Relaxed point defects in ZnGeCs2Se4 (C2)

Each is one defect in a periodic cell, named by the atoms that it adds and removes. Nearby atoms may have rearranged, and its site needn't be the most stable one. Unless it was free, the lattice is the bulk crystal's, which may come from another functional.

Zn in place of one Se atom (Cs12Ge6Se23Zn7, charge -2), relaxed in r2SCAN:
48
Lattice="0 -12.6416 0 1.1053 -6.3208 -11.4099 11.5799 -6.3208 -0.0251" pbc="T T T"
Cs 4.918 -20.644 -11.383
Cs 1.146 -14.364 -11.277
Cs 8.881 -14.317 -11.257
Se 10.776 -11.205 -10.623
Se 3.294 -11.069 -10.643
Se 7.02 -17.649 -10.527
Se 5.627 -13.945 -9.529
Se 1.751 -7.537 -9.47
Se 9.4 -20.249 -9.338
Cs 3.879 -17.168 -8.794
Ge 3.444 -12.86 -8.83
Ge 7.61 -18.896 -8.608
Cs 11.777 -17.132 -8.598
Cs 7.465 -10.923 -8.63
Ge 11.757 -12.184 -8.53
Se 5.863 -7.635 -7.793
Se 10.022 -13.64 -7.597
Se 1.532 -14.96 -7.148
Se 8.134 -17.538 -6.744
Se 3.99 -11.613 -6.733
Zn 12.158 -10.673 -6.421
Cs 6.403 -14.318 -5.881
Zn 6.292 -18.911 -5.772
Cs 2.248 -8.153 -5.753
Zn 2.355 -13.149 -5.747
Cs 9.884 -20.634 -5.582
Zn 10.522 -12.257 -5.577
Se 4.38 -4.984 -4.876
Se 0.571 -11.5 -4.832
Se 8.3 -11.255 -4.709
Se 6.835 -7.55 -3.721
Se 10.784 -13.85 -3.571
Se 3.069 -13.956 -3.482
Cs 5.049 -10.831 -3.003
Ge 1.228 -12.617 -2.864
Ge 8.967 -12.54 -2.858
Ge 5.046 -6.213 -2.943
Cs 9.054 -17.105 -2.829
Cs 1.261 -4.47 -2.672
Se 7.207 -13.929 -2.102
Se 3.329 -7.597 -2.138
Se 11.027 -7.615 -2.067
Se 1.76 -11.17 -1.069
Se 5.727 -4.898 -1.114
Se 9.537 -11.261 -0.93
Zn 11.523 -18.887 -0.033
Zn 7.754 -12.707 -0.024
Zn 3.893 -6.257 -0.044

Zn in place of one Se atom (Cs12Ge6Se23Zn7, charge +1, atomic moments summing to 0.6 μB), relaxed in r2SCAN:
48
Lattice="0 -12.6416 0 1.1053 -6.3208 -11.4099 11.5799 -6.3208 -0.0251" pbc="T T T"
Cs 12.671 -20.714 -11.393
Zn 1.115 -18.919 -11.399
Se 7.045 -17.577 -10.541
Se 10.815 -11.254 -10.498
Se 3.123 -11.34 -10.396
Se 9.386 -20.201 -9.363
Se 5.54 -13.948 -9.38
Se 1.697 -7.559 -9.348
Cs 3.87 -17.159 -8.74
Ge 7.597 -18.843 -8.617
Ge 11.507 -12.503 -8.606
Cs 7.519 -10.825 -8.643
Cs 11.505 -17.18 -8.549
Ge 3.75 -12.657 -8.539
Se 9.718 -13.943 -7.859
Se 5.838 -7.581 -7.845
Se 1.999 -14.043 -7.699
Se 8.085 -17.499 -6.726
Se 4.344 -11.365 -6.649
Zn 11.959 -11.149 -6.462
Zn 6.268 -18.912 -5.787
Cs 6.115 -14.473 -5.664
Zn 9.899 -13.019 -5.711
Zn 2.477 -12.686 -5.679
Cs 2.648 -8.241 -5.725
Cs 10.032 -20.488 -5.626
Se 0.651 -11.281 -4.751
Se 8.469 -11.276 -4.839
Se 4.326 -5.03 -4.849
Se 10.858 -13.868 -3.691
Se 6.793 -7.571 -3.743
Se 3.005 -13.912 -3.599
Cs 8.957 -17.131 -2.864
Ge 9.082 -12.487 -2.866
Ge 5.004 -6.253 -2.922
Ge 1.242 -12.537 -2.831
Cs 5.121 -10.848 -2.848
Cs 1.346 -4.444 -2.607
Se 7.318 -13.861 -2.128
Se 3.308 -7.645 -2.057
Se 11.05 -7.563 -2.058
Se 5.603 -4.917 -1.064
Se 1.832 -11.224 -0.957
Se 9.632 -11.212 -0.973
Cs 7.701 -8.025 -0.108
Cs 3.869 -14.367 -0.013
Zn 7.796 -12.615 -0.032
Zn 3.857 -6.349 -0.014

Zn in place of one Se atom (Cs12Ge6Se23Zn7, charge -1, atomic moments summing to 0.6 μB), loosely relaxed in r2SCAN:
48
Lattice="0 -12.6416 0 1.1053 -6.3208 -11.4099 11.5799 -6.3208 -0.0251" pbc="T T T"
Cs 4.931 -20.704 -11.365
Cs 12.669 -20.683 -11.35
Cs 8.88 -14.35 -11.33
Se 3.185 -11.242 -10.552
Se 10.784 -11.239 -10.609
Se 7.014 -17.683 -10.542
Se 5.604 -13.971 -9.5
Se 1.713 -7.593 -9.464
Se 9.406 -20.249 -9.332
Cs 3.867 -17.21 -8.753
Ge 3.55 -12.863 -8.73
Ge 7.609 -18.9 -8.608
Ge 11.75 -12.236 -8.56
Cs 7.526 -10.908 -8.591
Cs 11.594 -17.151 -8.512
Se 5.877 -7.649 -7.774
Se 9.993 -13.63 -7.613
Se 1.534 -14.835 -7.223
Se 8.108 -17.501 -6.763
Se 4.053 -11.601 -6.711
Zn 12.156 -10.622 -6.602
Zn 6.296 -18.907 -5.768
Cs 2.368 -8.184 -5.788
Cs 6.421 -14.314 -5.75
Zn 2.377 -13.098 -5.711
Cs 9.849 -20.575 -5.591
Zn 10.443 -12.208 -5.64
Se 4.38 -4.973 -4.88
Se 0.628 -11.447 -4.81
Se 8.29 -11.201 -4.722
Se 10.8 -13.781 -3.654
Se 6.824 -7.525 -3.695
Se 3.086 -13.949 -3.488
Cs 9.045 -17.083 -2.899
Ge 8.985 -12.501 -2.881
Cs 5.084 -10.852 -2.92
Ge 5.018 -6.205 -2.941
Ge 1.249 -12.606 -2.848
Cs 1.291 -4.48 -2.719
Se 7.255 -13.921 -2.104
Se 3.31 -7.606 -2.14
Se 11.048 -7.623 -2.083
Se 5.645 -4.882 -1.091
Se 1.786 -11.207 -1.025
Se 9.562 -11.248 -0.948
Zn 3.864 -6.31 -0.051
Zn 11.53 -18.926 -0.041
Zn 7.791 -12.701 -0.019

Zn in place of one Cs atom (Cs11Ge6Se24Zn7, charge +1), loosely relaxed in r2SCAN:
48
Lattice="0 -12.6416 0 1.1053 -6.3208 -11.4099 11.5799 -6.3208 -0.0251" pbc="T T T"
Zn 8.983 -19.099 -11.249
Se 3.281 -11.172 -10.651
Zn 1.229 -12.494 -10.632
Se 11 -23.854 -10.507
Se 7.23 -17.539 -10.471
Se 1.431 -7.75 -9.375
Se 5.448 -13.981 -9.349
Se 9.38 -20.239 -9.141
Cs 3.382 -17.037 -8.96
Cs 7.549 -10.729 -8.805
Ge 3.727 -12.537 -8.716
Ge 11.378 -12.539 -8.6
Ge 7.565 -18.846 -8.514
Se 1.598 -13.602 -8.512
Cs 10.994 -16.86 -8.21
Se 5.668 -7.482 -7.929
Se 9.44 -13.642 -7.768
Se 4.268 -11.329 -6.78
Se 12.069 -11.314 -6.688
Se 8.038 -17.605 -6.559
Zn 2.41 -12.448 -5.757
Cs 2.556 -8.057 -5.792
Zn 6.2 -6.38 -5.76
Cs 10.146 -20.781 -5.654
Cs 6.413 -14.412 -5.623
Zn 10.243 -12.634 -5.648
Se 0.537 -11.32 -4.782
Se 4.45 -4.994 -4.722
Se 8.62 -11.263 -4.32
Se 2.837 -14.089 -4.02
Se 10.843 -14.163 -3.757
Se 6.8 -7.729 -3.763
Ge 1.184 -12.739 -2.959
Cs 1.228 -4.656 -3.011
Ge 5.076 -6.361 -2.902
Cs 5.151 -10.91 -2.791
Cs 9.02 -17.248 -2.734
Ge 9.233 -12.857 -2.719
Se 11.032 -7.761 -2.117
Se 3.295 -7.711 -2.107
Se 7.381 -14.035 -1.893
Se 1.906 -11.525 -1.091
Se 5.759 -5.136 -0.981
Se 9.988 -11.634 -0.669
Cs 4.051 -14.381 -0.197
Cs 7.925 -8.081 -0.08
Zn 3.936 -6.538 -0.093
Zn 11.58 -6.436 -0.072

Zn in place of one Ge atom (Cs12Ge5Se24Zn7, charge -2), relaxed in r2SCAN:
48
Lattice="0 -12.6416 0 1.1053 -6.3208 -11.4099 11.5799 -6.3208 -0.0251" pbc="T T T"
Cs 4.758 -20.718 -11.311
Cs 9.007 -14.296 -11.296
Zn 12.653 -12.599 -11.329
Se 10.858 -23.798 -10.61
Se 3.074 -11.351 -10.499
Se 6.972 -17.595 -10.415
Se 9.371 -20.229 -9.386
Se 5.433 -13.99 -9.401
Se 1.705 -7.639 -9.416
Cs 11.437 -17.014 -8.586
Ge 3.708 -12.588 -8.587
Zn 11.444 -12.509 -8.58
Cs 7.787 -10.889 -8.618
Ge 7.603 -18.906 -8.546
Cs 3.502 -17.201 -8.531
Se 1.919 -13.89 -7.765
Se 5.853 -7.645 -7.752
Se 9.591 -13.948 -7.731
Se 4.352 -11.29 -6.714
Se 8.244 -17.682 -6.627
Se 12.035 -11.166 -6.545
Cs 2.317 -7.973 -5.852
Cs 6.562 -14.402 -5.828
Zn 10.227 -12.595 -5.838
Cs 10.276 -20.745 -5.722
Zn 2.512 -12.632 -5.71
Zn 6.386 -6.376 -5.692
Se 4.564 -4.961 -4.771
Se 0.675 -11.268 -4.744
Se 8.332 -11.232 -4.742
Se 3.04 -13.911 -3.66
Se 10.665 -13.939 -3.676
Se 6.885 -7.62 -3.603
Cs 1.202 -4.523 -3.001
Ge 8.936 -12.554 -2.893
Cs 5.092 -10.831 -2.874
Ge 5.101 -6.253 -2.864
Ge 1.272 -12.554 -2.832
Cs 8.985 -17.161 -2.729
Se 7.148 -13.89 -2.078
Se 3.299 -7.602 -2.139
Se 11.1 -7.598 -2.093
Se 9.545 -11.278 -0.978
Se 1.872 -11.24 -0.977
Se 5.646 -4.974 -0.95
Cs 11.522 -14.424 -0.037
Zn 7.692 -12.626 -0.02
Zn 3.809 -6.377 -0.041

Zn in place of one Ge atom (Cs12Ge5Se24Zn7, charge -1, atomic moments summing to 0.6 μB), relaxed in r2SCAN:
48
Lattice="0 -12.6416 0 1.1053 -6.3208 -11.4099 11.5799 -6.3208 -0.0251" pbc="T T T"
Cs 4.869 -20.767 -11.348
Cs 9.008 -14.31 -11.339
Zn 12.507 -12.567 -11.348
Se 10.774 -23.664 -10.652
Se 6.96 -17.602 -10.486
Se 3.116 -11.34 -10.438
Se 9.304 -20.265 -9.43
Se 5.487 -13.981 -9.369
Se 1.356 -7.634 -9.336
Ge 7.562 -18.901 -8.601
Cs 11.45 -17.267 -8.592
Zn 11.447 -12.07 -8.581
Cs 7.706 -10.903 -8.599
Cs 3.603 -17.218 -8.536
Ge 3.747 -12.601 -8.534
Se 9.966 -13.968 -7.811
Se 5.806 -7.623 -7.776
Se 1.988 -13.945 -7.712
Se 8.192 -17.642 -6.695
Se 4.36 -11.3 -6.654
Se 12.107 -11.021 -6.509
Cs 6.451 -14.438 -5.784
Zn 10.379 -12.575 -5.828
Cs 2.307 -7.974 -5.804
Cs 10.179 -20.698 -5.679
Zn 2.53 -12.663 -5.652
Zn 6.347 -6.347 -5.717
Se 8.362 -11.354 -4.878
Se 4.53 -4.961 -4.753
Se 0.715 -11.275 -4.673
Se 10.72 -13.949 -3.709
Se 3.034 -13.943 -3.588
Se 6.876 -7.612 -3.646
Ge 8.946 -12.597 -2.956
Cs 5.085 -10.831 -2.875
Ge 5.101 -6.258 -2.86
Cs 1.208 -4.507 -2.93
Cs 8.965 -17.146 -2.8
Ge 1.26 -12.594 -2.776
Se 7.151 -13.918 -2.147
Se 3.307 -7.6 -2.1
Se 11.044 -7.602 -2.063
Se 9.506 -11.288 -1.054
Se 5.679 -4.987 -0.951
Se 1.847 -11.36 -0.847
Zn 7.673 -12.654 -0.08
Cs 0.025 -8.074 -0.059
Zn 3.848 -6.371 -0.011

Ge in place of one Se atom (Cs12Ge7Se23Zn6, charge -2), loosely relaxed in r2SCAN:
48
Lattice="0 -12.6416 0 1.1053 -6.3208 -11.4099 11.5799 -6.3208 -0.0251" pbc="T T T"
Cs 4.772 -20.765 -11.344
Cs 8.943 -14.357 -11.283
Se 10.829 -11.263 -10.611
Se 6.939 -17.646 -10.465
Se 3.066 -11.353 -10.537
Se 9.368 -20.227 -9.357
Se 5.508 -13.943 -9.395
Se 1.611 -7.592 -9.428
Cs 3.701 -17.214 -8.658
Ge 7.575 -18.91 -8.567
Cs 11.489 -17.123 -8.564
Ge 3.675 -12.627 -8.59
Cs 7.792 -10.873 -8.555
Ge 11.568 -12.282 -8.403
Se 1.943 -14.085 -7.79
Se 9.811 -13.842 -7.732
Se 5.847 -7.659 -7.745
Se 8.155 -17.604 -6.68
Se 4.295 -11.321 -6.681
Ge 0.675 -4.542 -6.573
Cs 6.588 -14.334 -5.834
Zn 2.488 -12.767 -5.763
Zn 10.411 -12.252 -5.76
Cs 2.296 -7.996 -5.797
Zn 6.322 -6.333 -5.696
Cs 10.044 -20.709 -5.647
Se 0.64 -11.368 -4.804
Se 4.495 -4.963 -4.757
Se 8.242 -11.231 -4.69
Se 3.043 -13.962 -3.657
Se 10.64 -13.931 -3.686
Se 6.886 -7.589 -3.623
Cs 1.21 -4.577 -2.955
Ge 1.255 -12.618 -2.888
Ge 8.908 -12.575 -2.888
Cs 5.063 -10.849 -2.899
Ge 5.103 -6.234 -2.855
Cs 8.988 -17.158 -2.774
Se 7.132 -13.936 -2.074
Se 11.088 -7.661 -2.107
Se 3.337 -7.62 -2.096
Se 1.829 -11.279 -1.028
Se 9.514 -11.3 -0.961
Se 5.683 -4.959 -0.94
Cs 11.519 -14.427 -0.048
Zn 7.683 -12.677 -0.024
Zn 3.843 -6.355 -0.018
Zn 11.535 -6.323 -0.03

Ge in place of one Se atom (Cs12Ge7Se23Zn6, charge -1, atomic moments summing to 0.4 μB), loosely relaxed in r2SCAN:
48
Lattice="0 -12.6416 0 1.1053 -6.3208 -11.4099 11.5799 -6.3208 -0.0251" pbc="T T T"
Cs 4.89 -20.721 -11.396
Cs 8.854 -14.39 -11.362
Zn 12.656 -12.628 -11.427
Se 10.802 -11.286 -10.554
Se 6.986 -17.629 -10.469
Se 3.115 -11.294 -10.488
Se 9.368 -20.26 -9.365
Se 5.503 -13.914 -9.379
Se 1.629 -7.606 -9.406
Ge 7.595 -18.913 -8.575
Cs 3.778 -17.203 -8.622
Cs 11.434 -17.113 -8.573
Ge 3.723 -12.557 -8.584
Cs 7.634 -10.885 -8.569
Ge 11.508 -12.423 -8.488
Se 1.979 -13.917 -7.807
Se 9.726 -13.883 -7.767
Se 5.849 -7.65 -7.768
Se 8.179 -17.61 -6.688
Se 4.322 -11.283 -6.686
Ge 12.206 -11.028 -6.61
Cs 6.467 -14.384 -5.751
Cs 2.348 -8.058 -5.753
Cs 10.095 -20.699 -5.69
Zn 2.491 -12.692 -5.724
Zn 10.372 -12.396 -5.727
Zn 6.359 -6.35 -5.716
Se 0.63 -11.326 -4.776
Se 4.534 -4.954 -4.786
Se 8.266 -11.272 -4.728
Se 10.651 -13.958 -3.667
Se 3.033 -13.935 -3.652
Se 6.861 -7.602 -3.627
Cs 8.97 -17.163 -2.86
Ge 1.243 -12.591 -2.868
Ge 8.915 -12.581 -2.888
Cs 5.085 -10.848 -2.869
Ge 5.09 -6.229 -2.876
Cs 1.227 -4.549 -2.851
Se 7.14 -13.932 -2.063
Se 3.326 -7.603 -2.106
Se 11.065 -7.626 -2.094
Se 1.836 -11.27 -1.004
Se 9.537 -11.294 -0.978
Se 5.644 -4.927 -0.979
Cs 11.534 -14.406 -0.03
Zn 7.724 -12.67 -0.019
Zn 3.845 -6.346 -0.028

Ge in place of one Cs atom (Cs11Ge7Se24Zn6, charge +1), loosely relaxed in r2SCAN:
48
Lattice="0 -12.6416 0 1.1053 -6.3208 -11.4099 11.5799 -6.3208 -0.0251" pbc="T T T"
Cs 5.001 -20.774 -11.374
Zn 8.843 -18.802 -11.355
Zn 1.166 -6.406 -11.365
Cs 9.108 -14.473 -11.349
Se 2.867 -11.239 -10.61
Se 10.936 -11.268 -10.473
Se 7.068 -17.44 -10.356
Ge 11.743 -17.965 -9.489
Se 5.109 -13.99 -9.382
Se 1.503 -7.739 -9.327
Se 9.745 -19.819 -9.242
Ge 3.54 -12.411 -8.669
Cs 7.669 -10.867 -8.695
Cs 3.714 -17.377 -8.485
Ge 11.414 -12.58 -8.549
Ge 7.801 -18.608 -8.436
Se 1.442 -13.405 -8.064
Se 6.217 -7.583 -7.772
Se 9.605 -13.848 -7.716
Se 4.238 -11.188 -6.791
Se 12.013 -11.243 -6.679
Se 8.254 -17.408 -6.486
Zn 2.312 -12.315 -5.758
Cs 2.292 -8.107 -5.775
Zn 6.457 -18.918 -5.658
Cs 6.355 -14.3 -5.65
Zn 10.169 -12.585 -5.68
Cs 10.152 -20.615 -5.616
Se 4.522 -4.998 -4.776
Se 0.541 -11.142 -4.589
Se 8.453 -11.195 -4.517
Se 2.898 -13.905 -3.965
Se 10.69 -14.016 -3.686
Se 6.866 -7.614 -3.6
Cs 1.247 -4.508 -3.024
Ge 1.247 -12.599 -2.864
Cs 5.076 -10.827 -2.889
Ge 5.055 -6.293 -2.872
Cs 8.849 -17.196 -2.725
Ge 9.058 -12.629 -2.748
Se 3.239 -7.644 -2.179
Se 11.094 -7.642 -2.054
Se 7.237 -13.874 -1.88
Se 2.025 -11.511 -0.904
Se 5.536 -5.051 -0.901
Se 9.821 -11.373 -0.798
Cs 0.24 -8.404 -0.258
Zn 3.663 -6.433 -0.089

Ge in place of one Zn atom (Cs12Ge7Se24Zn5, charge +2), loosely relaxed in r2SCAN:
48
Lattice="0 -12.6416 0 1.1053 -6.3208 -11.4099 11.5799 -6.3208 -0.0251" pbc="T T T"
Cs 8.582 -14.476 -11.408
Zn 4.973 -12.615 -11.377
Se 6.942 -17.647 -10.509
Se 10.945 -11.277 -10.543
Se 3.154 -11.216 -10.415
Se 9.282 -20.309 -9.456
Se 1.655 -7.536 -9.512
Se 5.468 -13.896 -9.315
Cs 11.38 -17.232 -8.67
Ge 7.548 -18.921 -8.61
Ge 11.446 -12.553 -8.518
Ge 3.695 -12.546 -8.534
Cs 7.438 -10.834 -8.483
Cs 3.888 -17.072 -8.387
Se 1.918 -13.913 -7.76
Se 9.72 -13.929 -7.831
Se 5.777 -7.596 -7.763
Se 8.156 -17.591 -6.746
Se 12.127 -11.29 -6.71
Se 4.253 -11.272 -6.609
Cs 10.134 -20.718 -5.855
Zn 6.345 -18.958 -5.719
Cs 6.35 -14.365 -5.723
Zn 2.438 -12.661 -5.717
Zn 10.248 -12.657 -5.721
Cs 2.572 -8.074 -5.59
Se 8.44 -11.261 -4.824
Se 0.571 -11.285 -4.718
Se 4.539 -4.944 -4.686
Se 10.76 -13.926 -3.687
Se 6.905 -7.61 -3.683
Se 2.948 -13.951 -3.615
Cs 8.791 -17.071 -3.062
Cs 5.241 -10.836 -2.963
Ge 1.242 -12.557 -2.915
Ge 8.997 -12.542 -2.904
Ge 5.149 -6.278 -2.826
Cs 1.298 -4.593 -2.775
Se 7.213 -13.884 -2.138
Se 3.401 -7.652 -1.992
Se 11.005 -7.523 -1.949
Se 9.542 -11.224 -1.016
Se 1.76 -11.291 -0.884
Se 5.755 -5.004 -0.926
Zn 7.717 -12.623 -0.067
Ge 11.578 -18.913 -0.034
Cs 4.116 -14.476 -0.034
Cs 0.013 -7.919 -0.006
